Relaxed structures from a DFT study of the Σ3 (110) twist grain boundary in CsCl-type RuAl

They can include metastable forms and reference structures, such as a clean host or a free molecule. Learned potentials proposed many of the starting structures, and made any amorphous part.

One form of the boundary (39 Al and 39 Ru atoms), relaxed in r2SCAN:
78
Lattice="7.3069 0 -0.0001 0 5.1668 0.0013 -3.6572 1.7015 27.6912" pbc="T T T"
Al 0 0 0
Al 4.877 1.72 0.008
Ru 0 2.583 0
Ru 4.874 4.306 0.004
Ru 6.1 0.844 2.109
Al 1.218 1.722 2.118
Ru 3.642 2.6 2.102
Al 6.103 3.423 2.105
Ru 1.218 4.305 2.12
Al 3.639 5.187 2.099
Ru 2.435 0.874 4.247
Al 4.869 1.724 4.157
Ru 0.001 2.567 4.247
Al 2.429 3.454 4.241
Ru 4.87 4.307 4.169
Al 0.008 5.154 4.243
Al 6.065 3.471 6.233
Al 3.676 5.142 6.235
Ru 6.047 0.868 6.354
Al 1.218 1.72 6.35
Ru 3.695 2.578 6.356
Ru 1.219 4.303 6.467
Ru 4.87 4.299 8.434
Ru 0.041 0.858 8.543
Al 4.872 1.715 8.549
Ru 2.396 2.567 8.545
Al 0.025 3.461 8.666
Al 2.411 5.129 8.67
Ru -1.219 2.562 10.65
Ru 3.652 0.87 10.655
Al 1.216 1.714 10.744
Al 3.659 3.449 10.66
Ru 1.217 4.297 10.736
Al -1.226 5.149 10.653
Ru -0.017 0.83 12.79
Al 4.874 1.725 12.781
Ru 2.444 2.594 12.795
Al -0.021 3.407 12.8
Ru 4.873 4.306 12.773
Al 2.448 5.181 12.807
Al 1.201 1.695 14.884
Ru -1.224 2.569 14.918
Al 3.671 3.469 14.89
Ru 1.205 4.282 14.895
Al -1.224 5.15 14.91
Ru 3.666 6.045 14.901
Al 2.433 5.161 16.946
Al 4.875 1.726 17.037
Ru 2.433 2.578 16.955
Al -0.01 3.427 17.031
Ru 4.869 4.314 17.041
Ru -0.003 6.006 17.036
Al 1.238 1.746 19.021
Al 3.624 3.414 19.025
Ru 1.254 4.308 19.146
Al -1.222 5.161 19.141
Ru 3.608 6.018 19.147
Ru -1.221 2.577 19.257
Ru 2.431 2.572 21.224
Ru -0.045 4.298 21.334
Al 2.432 5.155 21.34
Ru -2.398 6.008 21.336
Al -0.027 1.733 21.455
Al -2.416 3.404 21.457
Al 3.641 1.721 23.448
Ru 3.648 4.308 23.443
Ru 1.215 6.001 23.444
Ru -1.221 2.569 23.522
Al 1.22 3.422 23.45
Al -1.22 5.151 23.533
Al 0.01 1.688 25.591
Ru 2.432 2.57 25.571
Al -2.453 3.452 25.586
Ru 0.007 4.275 25.588
Al 2.431 5.154 25.573
Ru -2.451 6.032 25.581
Ru -1.225 2.569 27.686
Al -1.227 5.155 27.683

One form of the boundary (36 Al and 36 Ru atoms), relaxed in r2SCAN:
72
Lattice="7.3069 0 -0.0003 0 5.1668 -0.0011 2.4382 -1.735 25.5802" pbc="T T T"
Al 4.277 0.841 1.039
Al 1.808 2.614 1.045
Ru 4.273 3.428 1.05
Ru 1.812 0.024 1.055
Ru 6.702 1.715 1.072
Al 6.703 4.296 1.064
Ru 3.045 1.724 3.11
Al 3.045 4.307 3.101
Ru 5.482 -0.016 3.19
Al 0.603 0.871 3.191
Al 5.488 2.572 3.185
Ru 0.609 3.459 3.195
Al 4.239 0.89 5.174
Al 1.855 2.56 5.18
Ru 1.87 -0.003 5.302
Ru 4.225 3.453 5.3
Al 6.7 4.305 5.297
Ru 6.7 1.721 5.412
Ru 3.047 1.714 7.378
Ru 7.876 -0.016 7.492
Ru 5.522 3.439 7.49
Al 3.046 4.297 7.495
Al 5.504 0.873 7.608
Al 7.896 2.549 7.61
Ru 4.263 -0.024 9.599
Al 1.835 0.863 9.604
Al 4.257 2.563 9.605
Ru 1.829 3.45 9.599
Ru 6.699 1.712 9.67
Al 6.699 4.295 9.685
Ru 7.926 0.001 11.736
Al 5.474 0.841 11.743
Ru 3.045 1.713 11.722
Al 7.924 2.585 11.743
Ru 5.472 3.425 11.736
Al 3.045 4.296 11.732
Al 6.699 -0.87 13.848
Ru 4.272 0.001 13.844
Al 1.82 0.841 13.837
Al 4.27 2.585 13.837
Ru 1.819 3.425 13.844
Ru 6.699 1.713 13.858
Al 3.045 -0.869 15.895
Ru 3.045 1.714 15.91
Ru 7.915 -0.024 15.981
Al 5.487 0.863 15.975
Al 7.909 2.563 15.975
Ru 5.481 3.45 15.98
Al 1.849 0.878 17.97
Al 4.241 2.553 17.972
Al 6.698 -0.871 18.085
Ru 4.222 -0.012 18.09
Ru 1.868 3.442 18.088
Ru 6.697 1.712 18.202
Ru 3.045 1.705 20.168
Al 3.044 -0.878 20.283
Ru 5.519 -0.027 20.28
Ru 7.874 3.429 20.278
Al 7.889 0.866 20.4
Al 5.505 2.536 20.406
Ru 9.135 -0.033 22.385
Al 4.256 0.854 22.394
Al 9.141 2.555 22.389
Ru 4.262 3.442 22.39
Al 6.7 -0.881 22.479
Ru 6.699 1.703 22.47
Al 3.041 -0.87 24.515
Ru 5.471 -0.002 24.53
Al 7.937 0.812 24.535
Ru 3.042 1.711 24.508
Al 5.467 2.586 24.541
Ru 7.932 3.402 24.525
